Relaxed surfaces of Nb3Mo2B12 (R-3m)

Miller indices refer to the conventional cell with roughly a = 5.3 Å, c = 19.9 Å. A slab's termination, or an adsorbate's site, needn't be the most stable one. Unless it was free, the lattice is the bulk crystal's, which may come from another functional.

A (01-15) slab (48 B, 8 Mo and 12 Nb atoms), relaxed in r2SCAN:
68
Lattice="5.2949 0 0 2.6474 10.0038 0 0 0 26.2034" pbc="T T F"
B 0.841 2.296 7.513
B 4.453 2.296 7.514
Nb 5.295 4.41 7.805
B 4.465 6.733 8.127
B 6.124 6.733 8.127
B 1.76 1.031 8.272
B 3.535 1.031 8.273
Mo 5.295 8.773 8.41
Nb 2.648 3.261 8.622
B 1.79 5.49 8.802
B 3.504 5.49 8.801
Mo 2.647 7.665 9.199
B 3.522 9.866 9.292
B 7.067 9.866 9.292
Nb 5.295 2.076 9.718
B 4.418 4.362 9.924
B 6.171 4.362 9.924
B 4.415 8.687 10.388
B 6.175 8.687 10.388
Nb 2.647 0.955 10.647
B 1.779 3.16 10.915
B 3.516 3.16 10.915
Mo 2.647 5.333 11.107
B 3.545 7.508 11.327
B 7.045 7.508 11.327
Nb 2.647 9.754 11.632
B 0.904 1.996 11.927
B 4.39 1.996 11.927
Mo 5.295 4.167 12.101
B 4.423 6.345 12.302
B 6.166 6.345 12.302
Nb 5.295 8.559 12.598
B 1.774 0.849 12.911
B 3.521 0.848 12.91
B 1.774 5.147 13.293
B 3.521 5.146 13.293
Nb 2.647 7.439 13.606
B 3.519 9.653 13.902
B 7.071 9.653 13.902
Mo 5.295 1.828 14.103
B 4.391 3.999 14.276
B 6.199 3.999 14.276
Nb 5.295 6.245 14.571
B 4.398 8.491 14.877
B 6.193 8.491 14.877
Mo 2.648 0.662 15.097
B 1.779 2.835 15.289
B 3.516 2.835 15.289
Nb 2.647 5.04 15.556
B 3.528 7.312 15.815
B 7.062 7.311 15.815
B 0.877 1.633 16.279
B 4.418 1.633 16.279
Nb 5.295 3.919 16.485
B 4.42 6.133 16.911
B 6.17 6.133 16.911
Mo 5.295 8.334 17.004
B 1.79 0.505 17.402
B 3.505 0.505 17.402
Nb 2.647 2.734 17.582
Mo 2.648 7.226 17.793
B 1.76 4.964 17.931
B 3.535 4.964 17.931
B 3.477 9.266 18.076
B 7.113 9.266 18.076
Nb 5.295 1.585 18.399
B 4.453 3.699 18.69
B 6.136 3.699 18.69

A (11-26) slab (72 B, 12 Mo and 18 Nb atoms), relaxed in r2SCAN:
102
Lattice="8.891 0 0 -3.1533 8.6119 0 0 0 25.7931" pbc="T T F"
B 2.348 0.853 7.501
B 1.162 3.659 7.455
B 0.109 6.573 7.454
B 4.643 6.554 7.544
B 6.723 0.861 7.554
B 5.731 3.729 7.663
Nb 4.468 0.034 7.833
B 0.113 4.925 7.84
Nb 2.374 5.732 7.831
Nb 3.419 2.859 7.883
B 4.597 4.939 7.941
B -0.955 7.816 7.944
B 3.634 7.839 7.892
B 1.147 2.025 7.951
B 5.655 2.07 7.955
Mo -1.047 2.924 7.953
Mo -2.069 5.697 7.952
B 0.111 1.633 9.376
B -2.009 7.439 9.38
B 4.642 1.718 9.504
B -0.983 4.52 9.495
B 3.587 4.553 9.496
B 2.528 7.428 9.479
Nb 2.344 0.862 9.84
Nb 1.294 3.723 9.828
Mo 4.701 6.581 9.845
Mo 6.786 0.877 9.855
Nb 0.287 6.611 9.86
B 0.11 0.038 10.102
B -0.971 2.909 10.145
B -2.009 5.767 10.142
B 4.629 0.038 10.18
B 3.583 2.942 10.176
B 2.512 5.818 10.178
B 6.865 2.522 11.498
B 5.824 5.382 11.491
B 4.748 8.245 11.495
B 2.499 2.544 11.577
B 1.474 5.441 11.565
B 0.428 8.271 11.562
Nb 0.274 1.727 11.895
Mo 4.682 1.704 11.869
Nb -0.853 4.572 11.853
Mo 3.625 4.599 11.872
Nb -1.863 7.461 11.871
B 6.861 0.863 12.181
B 5.823 3.758 12.165
B 4.749 6.647 12.175
B 0.424 6.667 12.244
B 2.501 0.933 12.253
B 1.462 3.772 12.252
B 5.821 0.486 13.54
B 4.745 3.365 13.549
B 3.706 6.26 13.541
B 1.461 0.556 13.612
B 0.419 3.384 13.618
B -0.654 6.273 13.628
Nb 7.032 2.57 13.922
Mo 1.544 5.432 13.921
Nb 6.021 5.459 13.94
Mo 0.487 8.327 13.924
Nb 4.895 8.304 13.898
B 4.741 1.76 14.231
B 3.695 4.59 14.228
B 2.67 7.487 14.216
B 0.42 1.786 14.298
B -0.656 4.649 14.302
B -1.696 7.509 14.295
B 3.693 1.381 15.613
B 2.657 4.213 15.615
B 1.586 7.089 15.617
B 6.14 7.122 15.648
B 8.212 1.382 15.691
B 7.178 4.264 15.651
Mo 1.536 0.543 15.938
Mo 0.468 3.45 15.948
Nb 4.882 3.42 15.933
Nb 5.978 0.557 15.953
Nb 3.874 6.308 15.965
B 2.641 2.603 16.314
B 1.582 5.479 16.297
B 6.152 5.511 16.298
B 0.526 8.313 16.289
B 7.178 2.593 16.413
B 5.058 8.398 16.417
B 6.124 2.215 17.849
Mo 7.238 4.334 17.841
Mo 6.216 7.107 17.84
B -0.487 7.962 17.838
B 4.022 8.006 17.842
B 1.534 2.193 17.901
B 0.572 5.092 17.852
Nb 1.75 7.172 17.91
Nb 3.854 1.386 17.96
Nb 2.795 4.3 17.962
B 5.055 5.106 17.953
B -0.563 6.302 18.13
B 1.599 0.558 18.239
B 0.526 3.477 18.25
B 5.974 0.567 18.292
B 5.06 3.458 18.339
B 4.006 6.372 18.338

A (10-14) slab (48 B, 8 Mo and 12 Nb atoms), relaxed in r2SCAN with the first 23 atoms held:
68
Lattice="5.2949 0 0 0 8.891 0 0 0 27.0664" pbc="T T F"
B 0.899 7.198 11.819
B 4.396 7.198 11.819
Mo 0 0.478 11.868
B 0.875 2.667 11.919
B 4.42 2.667 11.919
Nb 0 4.885 11.904
Nb 2.647 6.022 12.933
B 1.773 8.239 12.918
B 3.522 8.239 12.918
Mo 2.647 1.538 12.969
B 1.748 3.708 13.018
B 3.546 3.708 13.018
B 0.874 0.419 14.048
B 4.421 0.419 14.048
B 0.874 4.75 14.118
B 4.421 4.75 14.118
Nb 0 7.03 14.083
B 1.748 1.46 15.148
B 3.546 1.46 15.148
Mo 2.647 3.631 15.197
B 1.773 5.821 15.248
B 3.522 5.821 15.248
Nb 2.647 8.038 15.233
B 0.838 2.852 7.494
B 4.457 2.852 7.494
B 0.813 7.327 7.528
B 4.481 7.327 7.528
Nb 0 0.729 7.554
B 1.766 4.046 8.354
B 3.529 4.046 8.354
B 1.784 8.405 8.396
B 3.511 8.405 8.396
Nb 2.647 1.775 8.535
Mo 2.647 6.223 8.636
B 0.878 5.058 9.54
B 4.417 5.058 9.54
B 0.907 0.535 9.673
B 4.387 0.535 9.673
Nb 0 2.825 9.694
Mo 0 7.264 9.696
Nb 2.647 3.885 10.702
B 1.778 6.173 10.693
B 3.517 6.173 10.693
B 1.775 1.589 10.76
B 3.52 1.589 10.76
Nb 0 0.28 16.28
B 0.872 2.501 16.271
B 4.423 2.501 16.271
Mo 0 4.673 16.315
B 0.895 6.858 16.348
B 4.399 6.858 16.348
Nb 2.647 1.297 17.379
B 1.77 3.589 17.393
B 3.525 3.589 17.393
B 1.767 7.923 17.413
B 3.528 7.923 17.413
Nb 0 2.339 18.549
Mo 0 6.799 18.472
B 0.857 4.58 18.647
B 4.438 4.58 18.647
B 0.87 0.1 18.692
B 4.425 0.1 18.692
Mo 2.647 7.794 19.38
Nb 2.647 3.428 19.491
B 1.814 5.733 19.453
B 3.481 5.733 19.453
B 1.808 1.19 19.637
B 3.487 1.19 19.637

A (0001) slab (48 B, 8 Mo and 12 Nb atoms), relaxed in r2SCAN:
68
Lattice="5.2949 0 0 0 9.171 0 0 0 27.7025" pbc="T T F"
Mo 2.647 7.736 7.647
Mo 0 9.089 7.653
B 0.88 1.586 8.91
B 4.415 1.586 8.91
B 1.777 3.076 8.933
B 3.518 3.076 8.933
B 0.865 4.567 8.928
B 4.43 4.567 8.928
B 1.771 6.055 8.896
B 3.524 6.055 8.896
B 0.883 7.582 8.944
B 4.412 7.582 8.944
B 1.762 0.058 8.955
B 3.533 0.058 8.955
Nb 2.647 1.519 10.624
Nb 0 3.067 10.592
Nb 2.647 4.585 10.627
Nb 0 6.123 10.61
Nb 2.647 7.635 10.626
Nb 0 0.009 10.679
B 0.871 1.516 12.293
B 4.423 1.516 12.293
B 1.773 3.075 12.289
B 3.522 3.075 12.289
B 0.898 4.591 12.289
B 4.397 4.591 12.289
B 1.774 6.104 12.295
B 3.521 6.104 12.295
B 0.878 7.656 12.308
B 4.417 7.656 12.308
B 1.749 9.161 12.307
B 3.546 9.161 12.307
Mo 2.647 1.53 13.832
Mo 0 3.062 13.836
Mo 0 6.109 13.866
Mo 2.647 7.641 13.871
B 1.749 0.01 15.395
B 3.546 0.01 15.395
B 0.878 1.515 15.395
B 4.417 1.515 15.395
B 1.774 3.067 15.407
B 3.521 3.067 15.407
B 0.898 4.58 15.413
B 4.397 4.58 15.413
B 1.773 6.096 15.414
B 3.522 6.096 15.414
B 0.871 7.655 15.409
B 4.423 7.655 15.409
Nb 0 9.162 17.023
Nb 2.647 1.536 17.076
Nb 0 3.048 17.092
Nb 2.647 4.586 17.075
Nb 0 6.104 17.111
Nb 2.647 7.652 17.078
B 1.762 9.113 18.748
B 3.533 9.113 18.748
B 0.883 1.589 18.759
B 4.412 1.589 18.759
B 1.771 3.116 18.806
B 3.524 3.116 18.806
B 0.865 4.604 18.775
B 4.43 4.604 18.775
B 1.777 6.095 18.769
B 3.518 6.095 18.769
B 0.88 7.585 18.793
B 4.415 7.585 18.793
Mo 0 0.082 20.05
Mo 2.647 1.435 20.056

A (01-18) slab (60 B, 10 Mo and 15 Nb atoms), relaxed in r2SCAN with the first 33 atoms held:
85
Lattice="5.2949 0 0 0 13.8273 0 0 0 26.299" pbc="T T F"
B 1.774 2.278 11.073
B 3.521 2.278 11.073
Mo 2.647 4.362 11.717
B 0.875 7.779 11.671
B 4.42 7.779 11.671
Nb 2.647 11.251 11.67
B 0.899 0.938 11.78
B 4.396 0.938 11.78
Mo 0 3.016 12.441
B 1.748 6.44 12.378
B 3.546 6.44 12.378
Nb 0 9.955 12.488
B 1.773 13.427 12.487
B 3.522 13.427 12.487
B 0.874 5.1 13.085
B 4.421 5.1 13.085
Nb 2.647 8.575 13.149
B 0.874 12.05 13.214
B 4.421 12.05 13.214
B 1.773 3.723 13.812
B 3.522 3.723 13.812
Nb 0 7.196 13.811
Mo 0 0.307 13.858
B 1.748 10.711 13.921
B 3.546 10.711 13.921
B 0.899 2.385 14.519
B 4.396 2.385 14.519
Nb 2.647 5.899 14.629
B 0.875 9.372 14.628
B 4.42 9.372 14.628
Mo 2.647 12.788 14.582
B 1.774 1.045 15.226
B 3.521 1.045 15.226
B 0.838 2.181 7.608
B 4.457 2.181 7.608
B 1.751 0.801 8.168
B 3.544 0.801 8.168
Nb 0 4.201 8.293
Nb 2.647 2.888 8.846
B 0.885 13.236 8.809
B 4.41 13.236 8.809
B 0.833 6.368 9.094
B 4.462 6.368 9.094
B 1.791 5.019 9.5
B 3.504 5.019 9.5
B 1.769 11.893 9.495
B 3.526 11.893 9.495
Nb 0 1.519 9.671
Mo 0 8.291 9.771
B 0.879 10.511 10.146
B 4.415 10.511 10.146
Nb 2.647 0.17 10.332
Mo 2.647 7.049 10.331
B 0.878 3.682 10.354
B 4.417 3.682 10.354
B 1.773 9.176 10.887
B 3.522 9.176 10.887
Nb 0 12.618 10.995
Nb 0 4.531 15.289
B 1.777 8.017 15.396
B 3.518 8.017 15.396
B 0.878 13.475 15.94
B 4.417 13.475 15.94
Nb 2.647 3.127 15.984
Mo 2.647 10.125 15.971
B 0.902 6.693 16.136
B 4.393 6.693 16.136
Nb 0 1.819 16.646
Mo 0 8.868 16.56
B 1.764 5.309 16.795
B 3.531 5.309 16.795
B 1.79 12.139 16.799
B 3.505 12.139 16.799
B 0.831 10.789 17.221
B 4.464 10.789 17.221
Nb 2.647 0.438 17.449
B 0.881 3.862 17.534
B 4.414 3.862 17.534
Mo 0 5.824 18.014
Nb 0 12.969 18.002
B 1.758 2.49 18.289
B 3.537 2.49 18.289
Mo 2.647 4.549 18.626
B 0.844 1.119 18.763
B 4.451 1.119 18.763

A (10-14) slab (96 B, 16 Mo and 24 Nb atoms), relaxed in r2SCAN:
136
Lattice="8.891 0 0 0 10.5898 0 0 0 28.1663" pbc="T T F"
B 2.8 0.836 7.507
B 2.8 9.754 7.507
Nb 0.673 0 7.562
B 7.266 0.809 7.578
B 7.266 9.781 7.578
B 8.372 1.839 8.338
B 8.372 8.751 8.338
B 4.006 1.775 8.367
B 4.006 8.814 8.367
B 4 3.482 8.526
B 4 7.108 8.526
Nb 1.744 2.592 8.606
Nb 1.744 7.998 8.606
Mo 6.202 2.605 8.709
B 8.321 3.478 8.74
B 8.321 7.112 8.74
Mo 6.202 7.984 8.709
B 0.581 4.437 9.532
B 5.068 4.418 9.483
B 0.581 6.152 9.532
B 5.068 6.171 9.483
B 5.035 0.871 9.56
Nb 2.846 5.295 9.616
B 5.035 9.719 9.56
Nb 2.81 0 9.699
Mo 7.247 0 9.718
B 0.515 0.908 9.684
Mo 7.26 5.295 9.695
B 0.515 9.682 9.684
B 6.136 1.765 10.733
Nb 3.868 2.636 10.743
B 6.143 3.513 10.733
B 6.143 7.077 10.733
Nb 3.868 7.954 10.743
B 6.136 8.825 10.733
B 1.569 1.788 10.774
B 1.586 3.537 10.758
B 1.586 7.053 10.758
B 1.569 8.802 10.774
B 7.193 4.397 11.808
B 7.193 6.193 11.808
Mo 0.459 0 11.865
Nb 4.888 0 11.937
B 2.65 0.877 11.93
B 7.178 0.899 11.852
B 2.665 4.419 11.877
Mo 0.479 5.295 11.853
Nb 4.885 5.295 11.875
B 2.665 6.171 11.877
B 2.65 9.713 11.93
B 7.178 9.691 11.852
B 8.227 1.77 12.93
B 8.23 3.524 12.913
B 8.23 7.066 12.913
B 8.227 8.82 12.93
B 3.697 1.752 13.016
Mo 1.524 2.652 12.979
Nb 6.01 2.651 12.951
B 3.695 3.555 13.005
B 3.695 7.035 13.005
Mo 1.524 7.938 12.979
Nb 6.01 7.938 12.951
B 3.697 8.838 13.016
B 0.427 4.424 14.032
B 0.427 6.166 14.032
Nb 7.023 0 14.1
B 0.42 0.87 14.059
B 4.742 0.871 14.134
B 4.748 4.425 14.107
Nb 7.037 5.295 14.067
B 4.748 6.164 14.107
B 0.42 9.72 14.059
B 4.742 9.719 14.134
B 1.474 1.74 15.162
Mo 3.645 2.643 15.188
Nb 8.049 2.644 15.215
B 1.471 3.543 15.151
B 5.832 3.525 15.236
B 1.471 7.046 15.151
B 5.832 7.065 15.236
Mo 3.645 7.947 15.188
Nb 8.049 7.946 15.215
B 1.474 8.85 15.162
B 5.83 1.771 15.253
B 5.83 8.819 15.253
B 2.518 4.418 16.236
Nb 0.281 5.295 16.229
B 2.518 6.172 16.236
Nb 0.284 0 16.291
Mo 4.69 0 16.314
B 2.504 0.876 16.289
B 6.882 4.396 16.314
Mo 4.709 5.295 16.302
B 6.882 6.194 16.314
B 2.504 9.714 16.289
B 6.867 0.898 16.358
B 6.867 9.692 16.358
B 3.583 1.758 17.408
B 7.917 1.782 17.433
Nb 1.301 2.659 17.424
B 3.6 3.507 17.392
B 7.924 3.53 17.433
B 3.6 7.082 17.392
B 7.924 7.06 17.433
Nb 1.301 7.931 17.424
B 3.583 8.832 17.408
B 7.917 8.808 17.433
Mo 6.812 5.295 18.449
Nb 2.323 0 18.55
Mo 6.8 0 18.471
B 4.654 4.387 18.482
Nb 2.358 5.295 18.468
B 4.654 6.203 18.482
B 4.588 0.858 18.634
B 0.133 4.424 18.606
B 0.133 6.166 18.606
B 4.588 9.732 18.634
B 0.101 0.877 18.683
B 0.101 9.713 18.683
B 5.738 1.817 19.426
B 5.738 8.773 19.426
Mo 7.858 2.689 19.457
Mo 7.858 7.9 19.457
B 1.169 1.813 19.64
Nb 3.425 2.703 19.56
Nb 3.425 7.887 19.56
B 1.169 8.777 19.64
B 1.163 3.519 19.799
B 5.688 3.456 19.828
B 1.163 7.07 19.799
B 5.688 7.134 19.828
B 6.794 4.486 20.588
Nb 4.496 5.295 20.605
B 6.794 6.104 20.588
B 2.369 4.459 20.659
B 2.369 6.13 20.659
